Relaxed crystal structures

Sn6SiO8 (F-43m), relaxed in HSE06:
{"group": "F-43m", "cell": {"a": 10.38}, "sites": [["Sn", "24f", 0.2402, 0, 0], ["Si", "4c", 0.25, 0.25, 0.25], ["O", "16e", 0.1582, 0.1582, 0.1582], ["O", "16e", 0.8969, 0.8969, 0.8969]]}

SnGeO4 (P-421m), relaxed in HSE06:
{"group": "P-42_1m", "cell": {"a": 4.581, "c": 6.063}, "sites": [["Sn", "2c", 0, 0.5, 0.1313], ["Ge", "2c", 0, 0.5, 0.6182], ["O", "4e", 0.3137, 0.8137, 0.1417], ["O", "4e", 0.2999, 0.7999, 0.6092]]}

SnGeO4 (P2/c), relaxed in HSE06:
{"group": "P2/c", "cell": {"a": 4.545, "b": 5.509, "c": 4.979, "beta": 92.44}, "sites": [["Sn", "2f", 0.5, 0.6746, 0.25], ["Ge", "2e", 0, 0.1527, 0.25], ["O", "4g", 0.2181, 0.8991, 0.4362], ["O", "4g", 0.258, 0.3791, 0.4034]]}
